Relaxed structures from a DFT study of Si on N's site in GaAl7N8 (Cm)

They can include metastable forms and reference structures, such as a clean host or a free molecule. Learned potentials proposed many of the starting structures, and made any amorphous part.

A periodic cell (Al56Ga8N63Si, charge +5), relaxed in r2SCAN:
128
Lattice="-10.0192 -6.2314 0.0014 10.0192 -6.2314 -0.0014 -0.0004 -6.2314 10.7936" pbc="T T T"
N -1.866 -9.381 0.024
Al 0.034 -9.362 0.03
N -6.886 -6.231 0.026
Ga -0.007 -6.231 0.003
Al 4.997 -6.231 -0.001
N 8.073 -6.232 0.019
N -1.866 -3.083 0.024
Al 0.033 -3.101 0.03
Al 2.659 -10.809 0.761
Al -7.36 -7.886 0.763
Al -2.536 -10.909 0.911
N -4.39 -7.774 0.881
Al -2.471 -7.804 0.884
N 0.602 -7.834 0.946
Al 2.493 -7.756 0.912
Al 7.483 -7.786 0.909
N 5.608 -7.744 0.928
N -4.39 -4.689 0.881
Al -2.471 -4.659 0.884
Al 2.493 -4.707 0.912
N 5.608 -4.718 0.928
N 0.602 -4.629 0.946
N 0.748 -10.983 1.062
N 0.748 -1.479 1.062
Al 1.597 -12.463 2.179
Al -4.907 -7.886 2.62
Al -4.907 -4.577 2.62
N 3.098 -11.061 2.731
N -1.99 -10.884 2.71
N -1.963 -7.792 2.712
Al -0.027 -7.778 2.713
N 3.084 -7.813 2.703
Al 4.987 -7.766 2.701
N 8.029 -7.81 2.708
N -6.921 -7.634 2.733
N -1.963 -4.672 2.713
Al -0.027 -4.686 2.713
N 3.084 -4.65 2.703
Al 4.987 -4.697 2.701
Al -0.166 -10.812 2.79
Al 9.853 -7.883 2.789
Al -2.538 -12.463 3.62
N 0.433 -12.463 3.557
Al -7.551 -9.355 3.615
N -4.458 -9.355 3.605
Al -2.558 -9.347 3.622
N 0.59 -9.334 3.583
Al 2.468 -9.34 3.614
N 5.562 -9.34 3.604
Al 7.461 -9.347 3.62
N -4.627 -6.232 3.563
Al -2.436 -6.232 3.604
N 0.551 -6.231 3.611
Al 2.468 -6.232 3.596
N 5.597 -6.231 3.571
N 0.59 -3.13 3.583
Si 3.503 -12.463 3.792
N -1.912 -12.463 5.405
Al -0.02 -12.463 5.394
Al -5.014 -9.376 5.405
N -1.973 -9.358 5.404
Ga 9.984 -9.359 5.42
N -6.92 -9.347 5.384
Ga -0.035 -9.335 5.421
N 3.099 -9.347 5.383
Al 5.005 -9.319 5.403
N 8.046 -9.336 5.403
N -1.968 -6.231 5.411
Al -0.012 -6.231 5.415
N 3.033 -6.232 5.387
Ga 4.986 -6.231 5.404
Ga -4.771 -6.231 5.557
Al -2.516 -14.006 6.318
N 0.628 -13.972 6.314
N 0.628 -10.954 6.314
Al -7.524 -10.931 6.308
N -4.407 -10.877 6.318
Al -2.516 -10.92 6.318
Al 7.552 -10.878 6.338
N 5.63 -10.833 6.339
N -4.389 -7.861 6.34
Al -2.467 -7.817 6.339
N 0.6 -7.758 6.334
Al 2.495 -7.763 6.308
N 5.613 -7.817 6.316
N 0.6 -4.704 6.334
Al 2.445 -14.197 6.387
Al 2.445 -10.728 6.387
Al 0.008 -17.138 8.115
Al -4.994 -14.023 8.093
N -1.888 -14.021 8.101
Al -0.006 -14.013 8.127
N 3.129 -14.007 8.076
N -6.903 -10.893 8.099
Al -4.994 -10.903 8.094
N -1.888 -10.905 8.101
Al -0.006 -10.913 8.127
N 3.128 -10.919 8.077
Al 5.032 -10.898 8.126
N 8.135 -10.915 8.115
Al -4.986 -7.797 8.127
N -1.884 -7.78 8.117
Al 0.008 -7.788 8.116
N 3.117 -7.802 8.098
N -4.357 -9.349 8.948
N 5.662 -9.345 8.947
Al -2.458 -15.581 9.001
N 0.611 -15.587 9.023
Al 2.503 -15.571 8.972
Al -7.485 -12.463 8.968
N -4.411 -12.463 8.979
Al -2.502 -12.463 8.981
N 0.631 -12.463 8.969
Al 2.512 -12.463 9
N 5.604 -12.463 8.996
Al 7.509 -12.463 8.998
Al 2.503 -9.354 8.973
Al -2.458 -9.345 9.001
N 0.611 -9.339 9.024
N 0.646 -6.231 8.978
Ga -0.041 -6.231 10.749
N 3.096 -15.503 10.755
Al -4.943 -12.463 10.759
N -1.961 -12.463 10.792
N 3.095 -12.463 10.792
N 3.096 -9.423 10.756
Ga 5.058 -9.397 10.753
Ga -4.961 -9.297 10.755

A periodic cell (Al28Ga4N31Si, charge +4, atomic moments summing to 0.5 μB), relaxed in r2SCAN:
64
Lattice="-5.0094 -6.2314 -5.3961 5.0094 -6.2314 5.3961 -5.0098 -6.2314 5.3975" pbc="T T T"
Al -5.001 -7.841 -2.731
N -4.427 -9.39 -1.853
N -4.471 -6.265 -1.854
Al -2.612 -6.185 -1.915
Al -2.516 -9.368 -1.838
Al -2.486 -3.159 -1.844
Al -7.285 -9.382 -1.634
N -1.841 -9.348 -0.064
Ga -4.913 -9.389 0.027
Al -4.972 -6.266 -0.042
N -6.859 -9.377 0.091
N -1.953 -3.24 0.069
Si -2.364 -4.983 0.584
Al -7.465 -10.954 0.905
N -4.347 -11 0.917
Al -2.467 -10.903 0.877
N 0.666 -10.899 0.868
N 0.677 -7.885 0.884
N -4.302 -7.751 0.897
N 0.642 -4.672 0.898
N 0.576 -1.619 0.885
Al -2.442 -7.922 0.963
N -1.96 -4.674 2.483
N -1.943 -14.135 2.626
Al -0.008 -10.928 2.627
Al 0.028 -4.713 2.65
N -6.942 -14.004 2.706
Al -5.074 -13.969 2.734
N -6.871 -10.933 2.689
Al -4.978 -10.937 2.694
N -1.896 -10.947 2.67
Al -4.98 -7.83 2.691
N -1.853 -7.842 2.701
Al 0.039 -7.834 2.654
N -4.295 -15.632 3.455
N 0.644 -9.394 3.498
N -4.342 -6.287 3.531
Al -2.468 -6.283 3.549
Al 2.491 -6.243 3.532
N -4.394 -12.49 3.585
Al -2.488 -12.496 3.588
N -4.419 -9.382 3.581
Al -2.525 -9.396 3.565
N 0.589 -6.27 3.561
Ga -0.091 -9.372 5.221
Al -4.934 -15.616 5.345
Ga -4.936 -6.234 5.348
N 3.127 -6.156 5.294
Ga -4.964 -12.519 5.442
N -1.853 -12.495 5.384
Al -4.959 -9.401 5.377
N -1.97 -9.373 5.375
N -1.863 -6.266 5.363
Al 0.044 -6.27 5.368
Al 2.71 -7.636 6.176
Al -2.449 -14.034 6.324
Al -2.488 -10.945 6.265
N 0.727 -10.911 6.322
N 0.728 -7.899 6.336
Al -2.527 -7.803 6.267
Al 1.616 -9.44 7.134
N -1.87 -14.044 8.116
Al -0.067 -11.048 8.132
N -1.905 -10.918 8.055

A periodic cell (Al56Ga8N63Si, charge +4, atomic moments summing to 0.5 μB), relaxed in r2SCAN:
128
Lattice="-10.0192 -6.2314 0.0014 10.0192 -6.2314 -0.0014 -0.0004 -6.2314 10.7936" pbc="T T T"
N -1.927 -9.336 0.003
N 3.048 -9.333 0.001
Ga 4.998 -9.344 0.016
Al -5.01 -6.219 0.018
Ga -0.025 -6.24 0.024
Al 5.008 -6.223 0.005
Ga 9.993 -6.222 0.008
Al 0.016 -3.118 0.009
Ga -4.948 -9.333 0.076
N 3.102 -3.1 0.13
Al -2.509 -10.902 0.905
N 0.607 -10.867 0.906
Al 2.498 -10.89 0.876
Al -2.509 -7.777 0.92
N 0.611 -7.819 0.918
Al 2.503 -7.773 0.899
N 5.615 -7.752 0.917
Al 7.509 -7.791 0.897
N -4.394 -4.698 0.933
Al -2.502 -4.666 0.908
Al 2.503 -4.686 0.946
N 5.626 -4.712 0.934
N 0.614 -4.638 0.915
N 0.621 -1.591 0.904
Al -7.514 -7.744 0.959
N -4.403 -7.726 0.964
Al -5.009 -10.895 2.705
N -1.914 -10.884 2.699
Al -0.04 -10.889 2.655
N 3.119 -10.87 2.674
Al 5.021 -10.894 2.703
Al -5.022 -7.758 2.739
N -1.908 -7.782 2.715
Al -0.014 -7.77 2.676
N 3.109 -7.772 2.715
Al 5.017 -7.774 2.695
N 8.11 -7.795 2.691
N -1.908 -4.669 2.709
Al -0.011 -4.668 2.705
N 3.11 -4.647 2.712
Al -0.024 -1.575 2.681
N -6.932 -7.713 2.778
Al 2.396 -12.36 3.498
N 0.621 -9.344 3.517
N 5.649 -6.22 3.547
Al -2.48 -12.456 3.579
N 0.537 -12.448 3.575
Al -7.513 -9.321 3.603
N -4.443 -9.33 3.607
Al -2.555 -9.337 3.569
Al 2.502 -9.339 3.557
N 5.581 -9.336 3.609
Al 7.5 -9.341 3.587
N -4.412 -6.21 3.619
Al -2.487 -6.225 3.613
N 0.597 -6.237 3.605
Al 2.494 -6.198 3.553
N 0.618 -3.109 3.559
Ga -0.113 -9.344 5.238
N 3.099 -6.127 5.333
Al -0.013 -12.469 5.367
Ga -4.954 -12.413 5.361
N -1.898 -12.447 5.408
N -1.985 -9.351 5.394
Al 5.063 -9.358 5.397
N -6.913 -9.312 5.406
Al -5.005 -9.343 5.401
N 8.058 -9.335 5.397
N -1.871 -6.256 5.423
Al 0.027 -6.235 5.393
Ga -0.012 -3.116 5.378
N 3.041 -9.442 5.486
Ga -4.957 -6.247 5.463
Si 2.649 -11.206 5.971
Al 2.711 -7.617 6.21
Al -2.52 -14.011 6.3
N 0.644 -13.948 6.312
Al -7.517 -10.866 6.309
N -4.404 -10.857 6.333
Al -2.532 -10.91 6.308
N 0.719 -10.898 6.342
N 5.651 -10.86 6.325
Al 7.558 -10.908 6.308
Al -2.513 -7.788 6.317
N 5.573 -7.807 6.308
N 0.614 -4.713 6.324
Al 2.496 -14.133 6.41
N 0.73 -7.886 6.362
N -4.394 -7.841 6.351
Al 1.598 -9.436 7.156
N 3.018 -10.864 7.91
Al -0.015 -17.125 8.106
Al -4.991 -14.022 8.101
N -1.929 -14.021 8.091
Al -0.029 -14.039 8.105
N 3.111 -14.025 8.133
Al 5.01 -14.03 8.127
N -6.923 -10.912 8.095
Al -5.023 -10.902 8.109
N -1.927 -10.916 8.099
Al 5.021 -10.903 8.073
N 8.106 -10.906 8.105
N 3.062 -7.867 8.054
N -1.916 -7.788 8.107
Al -0.071 -7.712 8.149
Al -0.097 -11.025 8.168
N 0.701 -9.376 8.874
Al -2.513 -15.582 9.003
N 0.583 -15.577 8.987
Al 2.481 -15.595 9.017
Al -7.521 -12.454 9.005
N -4.453 -12.472 8.997
Al -2.551 -12.481 9.006
N 0.609 -12.498 8.971
Al 2.488 -12.473 8.99
N 5.565 -12.446 8.984
Al 7.476 -12.446 9
N -4.401 -9.354 8.972
Al -2.523 -9.351 9.006
N 5.567 -9.354 8.975
N 0.616 -6.221 8.961
Al 2.706 -9.339 9.194
Al -0.017 -15.569 10.788
N -6.921 -12.465 10.792
N -1.97 -12.458 10.79
N 8.05 -12.462 10.786
N 3.096 -12.43 10.774
N -1.876 -9.346 10.774

A periodic cell (Al28Ga4N31Si, charge +4, atomic moments summing to 0.5 μB), relaxed in r2SCAN:
64
Lattice="-5.0094 -6.2314 -5.3961 5.0094 -6.2314 5.3961 -5.0098 -6.2314 5.3975" pbc="T T T"
Al -4.994 -7.807 -2.671
Al -2.531 -6.343 -1.886
Al -2.509 -9.377 -1.811
N -4.393 -9.339 -1.788
N -4.404 -6.262 -1.777
Al -2.523 -3.203 -1.785
Al -7.383 -9.319 -1.636
Ga -0.192 -6.508 -0.148
N -1.857 -9.427 -0.049
Al -5.025 -6.256 0.004
N -6.921 -9.39 0.1
Ga -4.975 -9.39 0.058
N -1.907 -3.216 0.138
Al -7.484 -10.977 0.935
N -4.387 -11.023 0.921
Al -2.496 -10.942 0.889
N 0.654 -10.918 0.906
Al -2.496 -7.91 0.862
N 0.598 -7.892 0.875
N -4.363 -7.767 0.907
Si -1.429 -4.761 0.899
N 0.407 -4.645 0.939
N 0.587 -1.565 0.938
N -6.902 -14.105 2.625
N -1.901 -7.81 2.636
N -1.887 -4.613 2.616
Al -5.037 -14.052 2.678
N -1.902 -14.071 2.707
Al -5.019 -10.962 2.692
N -1.9 -10.958 2.679
Al 0.005 -10.955 2.671
Al -5.021 -7.83 2.677
Al -0.012 -7.85 2.66
N -6.909 -10.991 2.756
Al 0.157 -4.695 2.856
N -4.315 -15.684 3.433
N -4.405 -12.526 3.534
N -4.441 -9.389 3.544
Al -2.549 -9.387 3.498
N 0.599 -9.395 3.534
N -4.398 -6.278 3.535
Al -2.508 -6.274 3.546
Al -2.506 -12.486 3.609
N 0.569 -6.319 3.607
Al 2.455 -6.32 3.59
Ga -0.22 -9.424 5.237
N -2.132 -9.395 5.342
Al -4.842 -9.259 5.333
N 3.094 -6.218 5.34
Al -4.966 -15.673 5.362
N -1.941 -12.515 5.405
N -1.881 -6.281 5.361
Al 0.024 -6.326 5.404
Ga -4.975 -6.223 5.367
Al -2.515 -14.054 6.34
Al -2.574 -10.981 6.269
N 0.409 -10.924 6.332
N 0.728 -7.974 6.325
Al -2.538 -7.803 6.261
Al 2.669 -7.669 6.29
Al 1.572 -9.712 6.979
N -1.916 -14.092 8.134
Al -0.2 -11.064 8.115
N -2.062 -10.973 8.08

A periodic cell (Al28Ga4N31Si, charge +5), relaxed in HSE06:
64
Lattice="-5.0094 -6.2314 -5.3961 5.0094 -6.2314 5.3961 -5.0098 -6.2314 5.3975" pbc="T T T"
Al -3.484 -6.237 -3.591
Al -5.094 -7.922 -2.61
N -4.373 -9.383 -1.795
N -4.25 -6.237 -1.832
Al -2.496 -9.375 -1.748
Si -2.338 -6.238 -1.517
N -2.015 -12.469 0.018
N -1.881 -9.382 0.047
Al 0.025 -9.378 0.046
Ga -4.969 -9.322 0.018
N -6.918 -9.245 -0.015
Al -4.991 -6.237 0.042
N -1.881 -3.092 0.046
Al 0.025 -3.097 0.046
Al -5.006 -12.469 0.056
N -6.993 -12.469 0.157
Al -2.554 -10.93 0.938
Al -7.285 -10.736 0.866
N -4.347 -7.742 0.932
N 0.705 -10.967 1.022
N -4.467 -10.924 0.975
Al -2.524 -7.968 1.042
N 0.587 -7.834 0.962
N 0.587 -4.642 0.962
Al -2.524 -4.507 1.042
N 0.705 -1.508 1.021
N -1.927 -14.023 2.721
N -1.927 -10.915 2.721
Al -5.021 -7.792 2.718
Al -4.985 -14.025 2.769
N -6.972 -13.888 2.797
N -6.972 -11.049 2.796
Al -4.984 -10.913 2.769
Al -0.085 -10.784 2.786
N -1.905 -7.792 2.766
Al -0.002 -7.772 2.758
N -1.905 -4.683 2.766
Al -0.002 -4.703 2.758
N -4.44 -15.596 3.644
Al -2.544 -15.566 3.622
N -4.4 -12.469 3.61
Al -2.492 -12.469 3.626
Al -2.544 -9.372 3.622
N -4.441 -9.341 3.644
N 0.637 -9.323 3.601
Al 2.513 -9.331 3.648
N -4.405 -6.237 3.57
Al 2.458 -6.237 3.599
Al -2.527 -6.237 3.651
N 0.559 -6.237 3.658
Ga 4.876 -6.237 5.292
Ga -4.856 -12.469 5.442
N -1.877 -12.469 5.407
N -1.909 -9.461 5.382
Ga 0.04 -9.384 5.414
Al -2.495 -13.986 6.339
Al -2.495 -10.952 6.339
N 0.663 -10.964 6.328
Al -2.277 -7.97 6.262
Al 2.455 -7.776 6.335
N 0.543 -7.782 6.372
N -1.906 -14.038 8.117
N -1.906 -10.9 8.117
Al -0.012 -10.914 8.114

A periodic cell (Al28Ga4N31Si, charge +4, net moment 1 μB), relaxed in HSE06:
64
Lattice="-5.0094 -6.2314 -5.3961 5.0094 -6.2314 5.3961 -5.0098 -6.2314 5.3975" pbc="T T T"
Al -3.506 -6.234 -3.644
Al -5.114 -7.915 -2.63
N -4.328 -6.239 -1.913
N -4.368 -9.365 -1.793
Al -2.489 -9.364 -1.751
Al -2.491 -3.115 -1.749
Si -2.419 -6.252 -1.555
N -2.027 -12.468 0.023
Al 0.03 -9.362 0.045
Ga -4.945 -9.303 0.027
N -6.899 -9.231 -0.013
Al -4.97 -6.237 0.022
Al 0.031 -3.111 0.045
Al -5.004 -12.469 0.062
N -1.877 -9.351 0.051
N -1.876 -3.122 0.052
N -6.997 -12.469 0.16
Ga -0.029 -6.232 0.151
Al -2.559 -10.907 0.939
Al -7.278 -10.723 0.859
N -4.308 -7.726 0.93
N 0.694 -10.96 0.993
N -4.472 -10.924 0.984
N 0.623 -7.853 0.984
Al -2.443 -7.845 1.018
Al -2.437 -4.625 1.026
N 0.627 -4.616 0.987
N 0.693 -1.512 0.992
N -1.948 -14.018 2.723
N -1.95 -10.92 2.722
Al -5 -7.795 2.707
Al -4.996 -14.009 2.785
N -6.985 -13.901 2.758
N -6.988 -11.048 2.767
Al -4.998 -10.931 2.787
Al -0.106 -10.791 2.766
N -1.898 -7.805 2.801
Al 0.004 -7.782 2.765
N -1.897 -4.667 2.808
Al 0.006 -4.692 2.767
N -4.443 -15.591 3.641
Al -2.546 -15.56 3.624
Al -2.546 -9.375 3.62
N -4.443 -9.348 3.641
N 0.64 -9.341 3.602
N -4.395 -6.238 3.564
Al 2.465 -6.238 3.598
N -4.442 -12.47 3.68
Al -2.528 -12.469 3.653
Al -2.513 -6.237 3.657
N 0.567 -6.238 3.664
Ga 4.859 -6.236 5.271
N -1.854 -12.468 5.412
N -1.888 -9.474 5.379
Ga 0.065 -9.402 5.423
Al -2.492 -13.977 6.341
Al -2.49 -10.959 6.34
N 0.706 -10.98 6.324
Al -2.277 -7.984 6.252
Al 2.452 -7.798 6.336
N 0.542 -7.782 6.379
N -1.89 -14.04 8.126
N -1.888 -10.901 8.124
Al 0.011 -10.913 8.102

A periodic cell (Al28Ga4N31Si, charge +3), relaxed in HSE06:
64
Lattice="-5.0094 -6.2314 -5.3961 5.0094 -6.2314 5.3961 -5.0098 -6.2314 5.3975" pbc="T T T"
Ga -5.002 -6.228 -5.384
Al -5.061 -7.821 -2.731
Al -2.813 -6.064 -2.099
N -4.42 -9.358 -1.865
Al -2.586 -9.449 -1.87
N -4.589 -6.204 -1.851
Si -1.559 -7.449 -0.709
N -6.904 -12.458 0.047
Al -4.996 -12.452 0.005
N -1.941 -12.422 0.002
Ga -5.058 -9.373 -0.037
N -6.969 -9.346 -0.026
N -1.879 -9.153 -0.041
N -1.891 -3.122 0.003
Al -7.499 -10.876 0.876
N -4.384 -10.899 0.897
Al -2.52 -10.919 0.922
N 0.626 -10.882 0.928
N 0.605 -4.69 0.9
N 0.636 -1.596 0.93
N 0.769 -7.876 1.015
N -4.562 -7.782 0.971
Al -2.573 -4.494 1.009
Al -2.796 -7.974 1.21
Al -4.851 -13.982 2.692
N -1.912 -14.04 2.667
N -6.899 -10.865 2.687
Al -4.969 -10.881 2.695
N -1.906 -10.81 2.669
Al -0.06 -10.817 2.668
Al 0.037 -7.785 2.722
N -1.902 -4.688 2.699
Al -0.011 -4.713 2.676
Al -5.072 -7.775 2.797
N -1.893 -7.782 2.763
N -6.884 -13.954 2.878
N -4.222 -12.403 3.451
Al -2.374 -12.432 3.547
N -4.402 -15.576 3.587
Al -2.502 -15.566 3.589
N -4.408 -9.332 3.613
N 0.618 -9.35 3.587
Al 2.502 -9.323 3.606
N -4.378 -6.225 3.584
Al -2.495 -6.219 3.64
N 0.583 -6.221 3.61
Al 2.477 -6.232 3.608
Al -2.517 -9.344 3.671
Ga -4.658 -12.557 5.332
Al -4.844 -15.56 5.42
N -1.903 -12.454 5.393
Al -0.014 -12.461 5.4
Al -4.99 -9.372 5.404
Ga -0.007 -9.344 5.398
N -1.946 -9.348 5.458
Al -2.392 -14.028 6.349
N 0.621 -10.953 6.318
Al -2.493 -10.923 6.31
Al -2.502 -7.779 6.279
N 0.615 -7.761 6.296
Al 2.507 -7.762 6.279
N -1.894 -10.921 8.101
Al 0.005 -10.916 8.121
N -1.906 -14.004 8.166

A periodic cell (Al28Ga4N31Si, charge +2, net moment 3 μB), relaxed in HSE06:
64
Lattice="-5.0094 -6.2314 -5.3961 5.0094 -6.2314 5.3961 -5.0098 -6.2314 5.3975" pbc="T T T"
Al -5.037 -7.829 -2.723
Al -2.679 -6.231 -2.22
N -4.389 -9.342 -1.839
Al -2.504 -9.341 -1.799
N -4.491 -6.231 -1.838
Al -2.504 -3.121 -1.799
Ga -5.031 -9.378 -0.028
N -1.907 -9.395 0.006
N -6.953 -9.331 -0.003
Al -5.002 -6.231 0.005
Si -1.817 -6.231 -0.02
N -1.907 -3.066 0.006
Al -7.519 -10.883 0.84
Al -2.514 -10.957 0.892
N -4.4 -10.937 0.91
N 0.615 -10.876 0.911
N 0.68 -7.86 0.949
N -4.461 -7.784 0.944
N 0.68 -4.602 0.949
N 0.615 -1.586 0.911
Al -2.657 -8.127 1.109
Al -2.657 -4.334 1.109
N -6.913 -14.042 2.64
N -6.913 -10.883 2.64
Al -5.005 -14.017 2.686
N -1.907 -14.04 2.679
Al -5.005 -10.908 2.686
N -1.907 -10.885 2.679
Al -0.028 -10.865 2.673
Al 0.007 -7.792 2.708
Al 0.007 -4.671 2.708
Al -5.038 -7.786 2.751
N -1.905 -7.832 2.759
N -1.905 -4.63 2.759
N -4.316 -12.463 3.503
Al -2.412 -12.462 3.543
N -4.43 -15.564 3.602
Al -2.531 -15.534 3.639
N -4.43 -9.362 3.602
Al -2.531 -9.391 3.639
N 0.621 -9.352 3.558
N -4.387 -6.231 3.562
Al -2.501 -6.231 3.596
N 0.573 -6.231 3.591
Al 2.477 -6.231 3.599
Al -5.004 -15.578 5.403
Ga -4.473 -12.463 5.392
N -1.934 -12.462 5.403
N -1.944 -9.363 5.393
Al -5.004 -9.347 5.403
Ga -0.022 -9.316 5.368
N -1.914 -6.231 5.392
Al -0.009 -6.231 5.391
N 3.064 -6.231 5.38
Al -2.509 -7.811 6.236
N 0.549 -10.909 6.34
N 0.61 -7.757 6.306
Al 2.495 -7.736 6.288
Al -2.428 -14.052 6.351
Al -2.428 -10.873 6.352
N -1.904 -14.018 8.136
N -1.904 -10.907 8.136
Al -0.029 -10.908 8.147
Ga -0.003 -12.462 10.79

A periodic cell (Al28Ga4N31Si, charge +1, net moment 2 μB), relaxed in HSE06:
64
Lattice="-5.0094 -6.2314 -5.3961 5.0094 -6.2314 5.3961 -5.0098 -6.2314 5.3975" pbc="T T T"
Al -5.014 -7.819 -2.723
Al -2.586 -6.23 -2.177
N -4.382 -9.34 -1.84
Al -2.498 -9.327 -1.796
N -4.45 -6.231 -1.842
Al -2.498 -3.135 -1.797
Ga -5.035 -9.372 -0.026
N -1.917 -9.371 0.021
N -6.961 -9.317 -0.002
Al -0.006 -9.328 0.009
Al -4.972 -6.231 0.011
Si -1.873 -6.232 -0.017
N -1.917 -3.091 0.021
Al -0.005 -3.133 0.009
Al -7.523 -10.875 0.83
N -4.395 -10.937 0.898
Al -2.509 -10.942 0.897
N 0.609 -10.869 0.899
N 0.674 -7.841 0.941
N 0.674 -4.621 0.941
N 0.608 -1.593 0.899
N -4.483 -7.8 0.959
Al -2.653 -8.056 1.134
Al -2.653 -4.406 1.132
N -6.905 -14.062 2.598
N -6.904 -10.862 2.597
Al -5.003 -14.013 2.673
N -1.886 -14.037 2.678
Al -5.003 -10.912 2.672
N -1.886 -10.888 2.679
Al -0.005 -10.875 2.673
Al 0 -7.793 2.705
Al 0 -4.67 2.705
N -1.905 -7.853 2.806
Al -5.05 -7.793 2.754
N -1.905 -4.61 2.805
N -4.27 -12.462 3.456
Al -2.396 -12.463 3.546
N -4.436 -15.555 3.605
Al -2.531 -15.52 3.643
N -4.436 -9.37 3.605
Al -2.531 -9.405 3.644
N 0.627 -9.353 3.556
N -4.391 -6.231 3.558
Al -2.498 -6.231 3.595
N 0.568 -6.231 3.59
Al 2.469 -6.231 3.607
Ga -4.579 -12.462 5.329
N -1.903 -12.462 5.4
N -1.951 -9.377 5.395
Ga -0.026 -9.321 5.37
N -1.917 -6.231 5.392
Al -0.012 -6.231 5.389
N 3.061 -6.231 5.388
Ga 5.005 -6.231 5.39
Al -2.514 -7.818 6.226
Al -2.435 -14.032 6.347
Al -2.435 -10.893 6.348
N 0.614 -7.757 6.294
Al 2.5 -7.752 6.293
N 0.527 -10.894 6.355
N -1.915 -14.015 8.145
N -1.915 -10.91 8.146
Al -0.04 -10.901 8.15

A periodic cell (Al28Ga4N31Si, charge -1), relaxed in HSE06:
64
Lattice="-5.0094 -6.2314 -5.3961 5.0094 -6.2314 5.3961 -5.0098 -6.2314 5.3975" pbc="T T T"
Al -5.031 -7.817 -2.733
Al -2.624 -6.231 -2.107
N -4.516 -6.231 -1.899
N -4.38 -9.334 -1.836
Al -2.487 -9.315 -1.785
Al -2.487 -3.147 -1.785
Ga -5.035 -9.379 -0.018
N -1.911 -9.45 0.023
N -6.958 -9.323 -0.016
Al -0.008 -9.312 0.02
Al -4.859 -6.231 0.008
Si -1.939 -6.231 -0.02
Al -0.008 -3.15 0.02
N -1.91 -3.012 0.023
Al -7.526 -10.878 0.825
N -4.408 -10.954 0.908
Al -2.521 -10.954 0.907
N 0.607 -10.87 0.889
N 0.607 -1.592 0.889
Al -2.607 -8.03 1.048
N 0.737 -7.866 0.962
N -4.489 -7.84 0.979
N 0.737 -4.596 0.962
Al -2.607 -4.433 1.048
N -6.912 -14.058 2.577
N -6.912 -10.867 2.577
Al -5.015 -13.988 2.698
N -1.902 -14.034 2.685
Al -5.015 -10.937 2.698
N -1.902 -10.891 2.685
Al -0.021 -10.877 2.663
Al 0.006 -7.8 2.687
Al 0.006 -4.662 2.687
N -1.902 -7.87 2.792
Al -5.042 -7.806 2.751
N -1.902 -4.592 2.792
N -4.259 -12.462 3.497
Al -2.487 -6.231 3.548
N -4.442 -15.545 3.615
Al -2.538 -15.525 3.631
Al -2.393 -12.462 3.594
N -4.442 -9.38 3.615
Al -2.538 -9.4 3.631
N 0.629 -9.359 3.56
N -4.387 -6.231 3.552
N 0.569 -6.231 3.59
Al 2.475 -6.231 3.608
Ga -4.755 -12.463 5.397
N -1.829 -12.462 5.415
N -1.948 -9.37 5.38
Ga -0.026 -9.315 5.378
N -1.926 -6.231 5.363
Al -0.026 -6.231 5.385
N 3.054 -6.231 5.393
Ga 5 -6.231 5.386
Al -2.516 -7.815 6.221
Al -2.409 -14.021 6.34
Al -2.409 -10.904 6.34
N 0.601 -7.74 6.305
Al 2.488 -7.739 6.303
N 0.52 -10.854 6.375
Al -0.032 -10.887 8.147
N -1.906 -14.016 8.155
N -1.906 -10.909 8.155

A periodic cell (Al28Ga4N31Si, net moment 1 μB), relaxed in HSE06:
64
Lattice="-5.0094 -6.2314 -5.3961 5.0094 -6.2314 5.3961 -5.0098 -6.2314 5.3975" pbc="T T T"
Al -5.036 -7.821 -2.736
Al -2.648 -6.23 -2.151
N -4.524 -6.23 -1.895
N -4.382 -9.333 -1.836
Al -2.494 -9.314 -1.796
Al -2.495 -3.145 -1.796
Si -1.891 -6.23 -0.066
Ga -5.033 -9.373 -0.022
N -1.914 -9.365 0.026
N -6.954 -9.321 -0.01
Al 0.003 -9.309 0.018
Al -4.917 -6.23 -0.005
Al 0.003 -3.151 0.017
N -1.914 -3.094 0.026
Al -7.524 -10.873 0.831
N -4.401 -10.941 0.903
Al -2.516 -10.933 0.9
N 0.605 -10.866 0.89
N 0.605 -1.594 0.89
N 0.727 -7.86 0.962
N -4.487 -7.812 0.971
N 0.727 -4.6 0.962
Al -2.644 -8.015 1.116
Al -2.644 -4.445 1.116
N -6.912 -14.056 2.589
N -6.912 -10.867 2.589
Al -5.007 -13.992 2.69
N -1.903 -14.044 2.676
Al -5.007 -10.931 2.69
N -1.903 -10.879 2.676
Al -0.027 -10.87 2.66
Al 0.013 -7.796 2.696
Al 0.013 -4.664 2.697
N -1.9 -7.852 2.802
Al -5.047 -7.797 2.757
N -1.9 -4.608 2.802
N -4.257 -12.461 3.485
N -4.439 -15.549 3.61
Al -2.536 -15.523 3.638
Al -2.394 -12.461 3.571
N -4.439 -9.374 3.61
Al -2.536 -9.399 3.638
N 0.627 -9.358 3.56
N -4.385 -6.23 3.558
Al -2.49 -6.23 3.587
N 0.57 -6.23 3.594
Al 2.473 -6.23 3.609
Ga -4.694 -12.461 5.387
N -1.854 -12.461 5.407
N -1.944 -9.37 5.387
Ga -0.024 -9.319 5.375
N -1.92 -6.23 5.386
Al -0.016 -6.23 5.391
N 3.056 -6.23 5.395
Ga 5.003 -6.23 5.39
Al -2.515 -7.818 6.227
Al -2.416 -14.023 6.343
Al -2.416 -10.9 6.343
N 0.609 -7.75 6.299
Al 2.493 -7.758 6.296
N 0.523 -10.879 6.367
N -1.907 -14.016 8.157
N -1.907 -10.907 8.157
Al -0.038 -10.894 8.153
